Relaxed structures from a DFT study of an O vacancy near the interface of amorphous HfO2 on amorphous InGa3Zn2O8

They can include metastable forms and reference structures, such as a clean host or a free molecule. Learned potentials proposed many of the starting structures, and made any amorphous part.

A periodic cell (Ga30Hf40In10O159Zn20, charge +1, net moment 1 μB), relaxed in HSE06:
259
Lattice="11 0 0 0 11 0 0 0 25.96" pbc="T T T"
O 6.301 8.406 0.007
Ga 0.873 4.871 0.178
O 0.636 1.348 0.378
Ga 1.816 9.368 0.562
O 4.515 5.767 0.72
O 4.295 10.995 0.658
O 0.543 8.063 0.82
O 10.285 5.859 0.934
O 3.456 8.475 0.907
Zn 4.765 1.899 0.994
In 9.75 2.446 1.101
O 7.721 9.968 1.316
Zn 7.296 0.857 1.718
O 1.835 5.513 1.67
O 7.187 5.87 1.713
Zn 7.083 7.978 1.792
In 9.786 9.815 1.848
O 1.03 10.372 1.943
Ga 1.401 1.294 2.134
O 6.225 2.623 2.141
Zn 5.716 4.584 2.085
Ga 4.503 9.783 2.095
O 3.151 2.028 2.181
Ga 0.516 6.776 2.265
O 0.588 3.023 2.398
O 9.033 7.786 2.355
O 9.349 0.867 2.474
O 8.902 3.734 2.545
Ga 8.9 5.619 2.54
In 3.47 6.77 2.45
Zn 2.619 3.845 2.695
O 5.22 8.081 2.861
O 5.777 0.054 2.984
O 1.724 7.858 3.141
O 4.232 4.907 3.359
O 10.6 5.789 3.543
O 3.34 10.178 3.467
Zn 7.556 2.886 3.62
Zn 4.049 1.018 3.704
Ga 1.513 9.663 3.728
Ga 0.163 4.066 3.892
O 10.291 9.642 3.989
O 1.175 0.753 4.078
O 8.194 6.043 4.309
In 10.09 0.793 4.503
In 9.044 7.955 4.501
Ga 6.746 10.646 4.47
O 1.899 4.266 4.566
Ga 5.448 7.867 4.71
O 7.092 8.881 4.679
O 8.031 0.95 4.948
O 3.48 6.885 4.867
O 10.244 2.958 5.035
O 6.616 3.559 5.106
Ga 3.467 5.041 5.151
O 3.693 1.967 5.279
Ga 7.224 5.187 5.569
O 1.611 9.295 5.578
O 5.907 6.435 5.725
O 5.872 0.232 5.977
In 1.909 1.264 6.013
Ga 2.755 8.012 6.099
Zn 5.081 2.894 6.181
O 4.565 8.679 6.327
O 9.719 7.893 6.46
O 10.811 0.322 6.55
Zn 0.007 9.314 6.662
Ga 7.461 1.094 6.764
Ga 10.432 3.385 6.805
O 4.084 4.528 6.83
Ga 4.732 10.364 7.092
O 1.04 2.635 7.323
O 10.527 5.133 7.28
O 7.941 5.165 7.294
O 3.027 0.01 7.373
Zn 5.637 7.224 7.421
O 6.33 2.3 7.588
O 9.09 2.313 7.596
Ga 9.119 6.592 7.617
O 2.042 7.403 7.678
O 8.31 10.759 7.802
Ga 9.935 0.625 8.193
Zn 0.923 5.879 8.242
O 7.397 7.62 8.235
O 0.397 9.806 8.648
O 5.779 10.35 8.588
In 7.684 3.59 8.714
Ga 4.215 4.657 8.758
Ga 7.443 9.391 8.837
O 4.544 6.65 8.915
Ga 2.19 10.344 8.877
Zn 1.761 2.652 9.028
O 3.765 2.865 9.136
Zn 5.521 1.465 9.17
O 10.186 6.875 9.216
Ga 2.834 7.385 9.409
O 3.439 9.167 9.54
O 6 4.613 9.556
O 2.36 5.455 9.57
O 1.967 0.773 9.97
O 9.958 0.986 10.031
Ga 10.709 8.677 9.986
O 7.183 2.04 10.131
O 8.934 9.329 10.113
In 6.357 6.601 10.174
O 8.805 4.158 10.51
O 6.41 8.787 10.481
O 1.329 7.821 10.575
Ga 4.846 9.835 10.648
O 4.848 0.65 10.748
Ga 9.555 5.843 10.692
O 1.138 3.148 10.784
Ga 8.351 0.903 10.958
In 3.377 2.009 11.137
Zn 0.528 0.441 11.162
O 8.171 6.867 11.188
Ga 1.863 4.841 11.367
Zn 7.272 3.404 11.688
O 3.527 4.025 11.683
O 10.989 5.301 11.686
Ga 7.944 8.787 11.659
O 0.081 9.593 11.819
O 5.311 6.475 11.963
In 10.374 3.087 12.074
O 7.679 10.686 12.16
O 4.443 9.249 12.335
O 8.497 2.034 12.48
Ga 1.129 8.029 12.462
Ga 4.8 4.895 12.585
O 2.095 6.324 12.791
O 2.993 1.021 12.898
O 0.17 1.254 12.917
O 6.017 3.596 13.14
Zn 5.697 7.995 13.15
O 1.289 3.715 13.425
O 10.586 7.407 13.386
O 7.588 8.302 13.376
Zn 10.414 10.386 13.447
Zn 3.45 10.211 13.569
O 9.655 4.194 13.76
Hf 0.211 5.506 13.842
Hf 7.484 0.768 13.997
O 2.086 8.623 14.028
Hf 1.798 1.973 14.131
O 4.25 5.239 14.367
Zn 8.953 7.555 14.518
Hf 3.134 6.94 14.667
O 8.877 10.667 14.688
O 4.89 7.966 14.924
O 0.293 10.541 15.142
Hf 5.336 3.815 15.222
O 6.047 10.768 15.152
O 8.487 2.113 15.289
O 1.604 5.732 15.326
O 3.001 10.8 15.378
O 3.365 2.637 15.492
O 7.045 4.903 15.582
O 9.973 5.93 15.566
Hf 8.903 4.132 15.704
O 0.698 1.931 15.837
Hf 9.96 0.841 16.087
O 7.962 7.937 16.143
Hf 1.522 9.418 16.176
Hf 4.55 0.699 16.328
Hf 6.138 8.844 16.341
O 2.686 7.69 16.572
O 10.921 8.074 16.776
O 10.917 4.035 16.943
Hf 0.551 6.138 17.015
Hf 1.851 2.969 17.211
O 5.264 4.015 17.185
O 4.697 9.853 17.428
O 9.951 10.409 17.53
O 5.483 7.293 17.562
O 5.984 1.222 17.687
O 8.402 4.325 17.665
Hf 6.776 5.613 17.825
Hf 9.046 8.517 17.792
O 3.47 1.804 17.919
O 9.554 1.86 17.852
O 2.091 10.129 17.898
O 2.099 4.84 17.977
O 7.316 9.663 17.97
Hf 3.636 8.114 18.405
O 1.036 1.816 18.645
O 8.174 6.845 18.688
Hf 10.044 3.666 18.847
Hf 5.273 2.832 18.877
O 10.721 5.767 18.869
O 1.666 7.584 19.044
Hf 10.15 0.487 19.242
Hf 6.541 0.059 19.338
Hf 2.695 0.475 19.383
O 6.088 4.763 19.471
O 3.824 6.434 19.601
O 10.075 8.414 19.575
O 6.965 2.127 19.846
Hf 1.769 5.67 19.893
O 4.675 0.968 20.016
O 3.486 9.474 19.998
O 8.451 10.838 20.142
O 8.831 4.52 20.205
O 0.807 10.759 20.184
O 0.715 3.951 20.304
Hf 9.423 6.478 20.434
O 9.882 2.119 20.454
O 4.167 3.457 20.455
Hf 0.852 8.757 20.555
O 6.216 9.824 20.982
O 2.369 1.62 21.144
Hf 4.72 5.354 21.174
Hf 7.624 3.322 21.335
O 0.374 6.777 21.277
O 8.075 7.697 21.341
Hf 0.571 2.362 21.526
O 2.656 5.627 21.714
Hf 8.155 9.637 21.845
Hf 4.413 9.08 21.853
Hf 4.207 2.042 22.045
O 6.604 4.932 22.002
O 5.303 7.213 21.982
O 10.3 9.475 21.966
O 2.311 8.451 22.059
O 9.091 5.662 22.43
O 6.221 2.183 22.522
O 4.227 10.987 22.526
O 4.221 4.007 22.908
Hf 7.239 6.688 22.947
O 8.694 2.836 22.968
O 0.466 3.506 23.136
Hf 1.658 6.792 23.065
O 0.441 0.965 23.229
O 7.235 8.719 23.503
O 8.711 10.766 23.513
Hf 10.708 10.181 23.778
Hf 9.645 4.415 23.901
O 3.17 1.728 24.029
O 0.376 8.228 23.968
O 4.283 8.94 24.003
Hf 7.099 2.223 24.427
O 3.12 6.388 24.39
O 0.328 5.811 24.493
O 5.806 5.997 24.467
Hf 3.93 10.872 24.561
O 6.084 0.322 24.687
Hf 1.267 2.208 24.668
O 8.526 6.55 24.698
Hf 4.145 4.512 24.796
O 1.922 10.305 24.96
O 8.025 3.944 25.08
Hf 7.518 9.978 25.158
O 5.413 3.024 25.408
Hf 10.221 7.374 25.388
Hf 4.645 7.484 25.361
O 10.678 3.514 25.538
O 2.333 3.848 25.464
O 9.63 9.419 25.514
Zn 7.221 5.519 25.809
O 8.213 1.299 25.894

A periodic cell (Ga30Hf40In10O159Zn20), relaxed in HSE06:
259
Lattice="11 0 0 0 11 0 0 0 25.96" pbc="T T T"
O 6.255 8.406 0.014
Ga 0.853 4.854 0.166
O 0.633 1.349 0.397
Ga 1.792 9.37 0.563
O 4.498 5.756 0.733
O 4.283 10.991 0.666
O 10.266 5.853 0.934
O 0.465 8.111 0.852
O 3.425 8.464 0.91
Zn 4.76 1.893 0.992
In 9.751 2.439 1.107
O 7.711 9.966 1.294
Zn 7.291 0.85 1.694
O 1.815 5.517 1.653
O 7.173 5.853 1.703
Zn 7.064 7.97 1.778
In 9.779 9.8 1.828
O 1.041 10.38 1.956
Ga 1.403 1.294 2.146
O 6.215 2.621 2.14
Zn 5.694 4.58 2.074
Ga 4.49 9.775 2.094
O 3.15 2.03 2.19
Ga 0.501 6.776 2.256
O 0.588 3.027 2.403
In 3.457 6.765 2.449
O 8.999 7.781 2.353
O 9.346 0.854 2.473
O 8.903 3.731 2.549
Ga 8.886 5.62 2.531
Zn 2.606 3.849 2.697
O 5.208 8.077 2.862
O 5.771 0.05 2.979
O 1.716 7.849 3.138
O 4.217 4.909 3.366
O 10.588 5.796 3.541
O 3.339 10.168 3.479
Zn 7.545 2.884 3.611
Zn 4.047 1.011 3.708
Ga 1.507 9.653 3.73
Ga 0.15 4.072 3.891
O 10.289 9.633 3.975
O 1.167 0.752 4.088
O 8.184 6.044 4.3
In 10.082 0.784 4.502
In 9.037 7.955 4.496
Ga 6.74 10.642 4.463
O 1.885 4.283 4.567
Ga 5.434 7.867 4.713
O 7.082 8.878 4.681
O 8.023 0.946 4.945
O 3.472 6.895 4.878
O 10.243 2.957 5.037
O 6.604 3.564 5.095
Ga 3.454 5.051 5.159
O 3.683 1.962 5.282
Ga 7.217 5.189 5.559
O 1.605 9.291 5.583
O 5.897 6.433 5.723
O 5.862 0.226 5.97
In 1.904 1.246 6.022
Ga 2.756 8.018 6.12
Zn 5.067 2.903 6.174
O 4.567 8.681 6.339
O 9.724 7.893 6.45
O 10.801 0.316 6.558
Zn 0.009 9.311 6.686
Ga 7.44 1.087 6.76
Ga 10.445 3.39 6.804
O 4.071 4.529 6.836
Ga 4.736 10.366 7.106
O 1.047 2.628 7.324
O 10.537 5.136 7.287
O 7.945 5.178 7.277
O 3.027 0.001 7.383
Zn 5.653 7.223 7.423
O 6.32 2.309 7.571
O 9.088 2.321 7.576
Ga 9.122 6.605 7.618
O 2.05 7.409 7.699
O 8.303 10.755 7.787
Ga 9.91 0.642 8.19
O 7.406 7.634 8.227
Zn 0.927 5.881 8.267
O 5.78 10.377 8.6
In 7.688 3.598 8.68
O 0.418 9.793 8.66
Ga 4.209 4.659 8.774
Ga 7.449 9.4 8.848
O 4.55 6.65 8.909
Ga 2.203 10.338 8.898
Zn 1.781 2.648 9.029
Zn 5.484 1.513 9.18
O 3.776 2.863 9.152
O 10.201 6.888 9.209
Ga 2.847 7.383 9.435
O 6.013 4.621 9.563
O 2.371 5.454 9.586
O 3.458 9.169 9.564
O 1.968 0.774 9.976
O 9.923 0.982 10.02
Ga 10.731 8.684 10.012
O 7.187 2.042 10.088
O 8.952 9.316 10.118
In 6.333 6.619 10.199
O 8.848 4.163 10.455
O 6.427 8.811 10.477
O 1.347 7.821 10.599
Ga 9.56 5.862 10.678
Ga 4.866 9.863 10.665
O 4.842 0.68 10.771
O 1.109 3.153 10.756
Ga 8.329 0.928 10.993
Zn 0.498 0.449 11.137
In 3.344 1.989 11.202
O 8.157 6.857 11.175
Ga 1.843 4.809 11.394
Zn 7.25 3.452 11.577
O 3.526 4.015 11.679
O 10.981 5.33 11.692
Ga 7.958 8.804 11.669
O 0.104 9.598 11.841
O 5.185 6.581 11.929
In 10.306 3.141 12.043
O 7.699 10.688 12.189
O 4.503 9.313 12.364
O 8.413 2.092 12.48
Ga 1.158 8.037 12.492
Ga 4.737 4.982 12.571
O 0.027 1.285 12.832
O 2.121 6.318 12.818
O 2.853 0.962 12.926
O 6.138 3.875 13.024
Zn 5.713 8.032 13.187
O 1.281 3.722 13.346
O 10.609 7.418 13.406
O 7.614 8.264 13.365
Zn 10.412 10.406 13.463
Zn 3.512 10.231 13.624
O 9.709 4.206 13.804
Hf 0.253 5.529 13.867
Hf 7.452 0.803 14.062
Hf 1.605 1.95 14.106
O 2.13 8.61 14.058
O 4.296 5.206 14.397
Zn 8.937 7.485 14.529
Hf 3.195 6.914 14.707
O 8.93 10.68 14.717
O 4.926 7.965 14.961
Hf 5.694 3.922 15.092
O 0.513 10.755 15.068
O 6.108 10.731 15.242
O 8.478 2.135 15.315
O 1.654 5.697 15.362
O 3.066 2.494 15.502
O 3.296 10.625 15.504
O 7.287 4.997 15.588
O 10.06 5.953 15.606
O 0.452 2.15 15.772
Hf 9.109 4.091 15.793
Hf 9.953 0.843 16.103
Hf 4.611 1.029 16.123
O 7.95 7.91 16.146
Hf 1.605 9.455 16.138
Hf 6.158 8.87 16.43
O 2.726 7.677 16.596
O -0.001 8.112 16.713
O 10.948 4.109 17.037
O 5.393 3.943 17.069
Hf 0.663 6.2 17.072
Hf 1.83 2.994 17.159
O 5.497 7.189 17.532
O 10.09 10.387 17.502
O 5.932 1.202 17.63
O 8.441 4.281 17.715
Hf 9.131 8.495 17.739
Hf 6.835 5.605 17.808
O 9.525 1.838 17.87
O 3.485 1.899 17.907
O 4.952 9.685 17.936
O 7.483 9.703 17.887
O 2.169 10.095 17.884
O 2.159 4.838 18.005
Hf 3.682 8.074 18.439
O 1.041 1.78 18.566
O 8.23 6.844 18.674
Hf 5.267 2.829 18.827
Hf 10.054 3.649 18.893
O 10.747 5.759 18.905
O 1.656 7.516 18.991
Hf 10.068 0.426 19.246
Hf 6.399 10.927 19.217
Hf 2.665 0.5 19.312
O 6.084 4.752 19.439
O 10.126 8.425 19.544
O 3.834 6.437 19.658
O 6.908 2.087 19.814
Hf 1.771 5.626 19.916
O 4.618 0.93 19.991
O 3.259 9.413 20.092
O 8.358 10.798 20.108
O 0.77 10.778 20.162
O 0.727 3.901 20.32
O 8.859 4.522 20.271
O 9.869 2.081 20.448
O 4.183 3.441 20.448
Hf 9.449 6.503 20.438
Hf 0.956 8.768 20.51
O 6.134 9.75 20.93
O 2.357 1.597 21.135
Hf 4.726 5.327 21.184
Hf 7.584 3.277 21.282
O 0.399 6.789 21.267
O 8.051 7.689 21.323
Hf 0.558 2.29 21.523
O 2.651 5.602 21.74
Hf 8.094 9.632 21.8
Hf 4.364 9.055 21.866
O 10.262 9.472 21.929
Hf 4.2 2.009 22.007
O 6.619 4.918 21.989
O 5.276 7.188 22.008
O 2.272 8.442 22.141
O 6.212 2.16 22.515
O 9.116 5.723 22.49
O 4.232 10.968 22.533
O 8.688 2.808 22.917
O 4.221 3.974 22.905
Hf 7.219 6.69 22.948
O 0.473 3.464 23.125
Hf 1.622 6.772 23.07
O 0.419 0.936 23.235
O 7.149 8.729 23.465
O 8.66 10.75 23.484
Hf 10.651 10.152 23.734
Hf 9.662 4.356 23.84
O 3.16 1.712 24.025
O 0.336 8.213 23.975
O 4.252 8.928 24.016
Hf 7.091 2.225 24.41
O 3.085 6.363 24.408
O 0.292 5.794 24.497
O 5.772 5.978 24.467
Hf 3.922 10.864 24.566
O 6.079 0.325 24.706
Hf 1.264 2.173 24.672
O 8.434 6.684 24.743
Hf 4.128 4.492 24.781
O 8.011 3.98 24.999
O 1.921 10.312 24.972
Hf 7.487 9.941 25.13
O 5.41 3.021 25.41
Hf 10.181 7.364 25.387
Hf 4.611 7.464 25.358
O 10.659 3.498 25.525
O 2.315 3.826 25.462
O 9.593 9.425 25.489
Zn 7.211 5.521 25.795
O 8.213 1.349 25.896
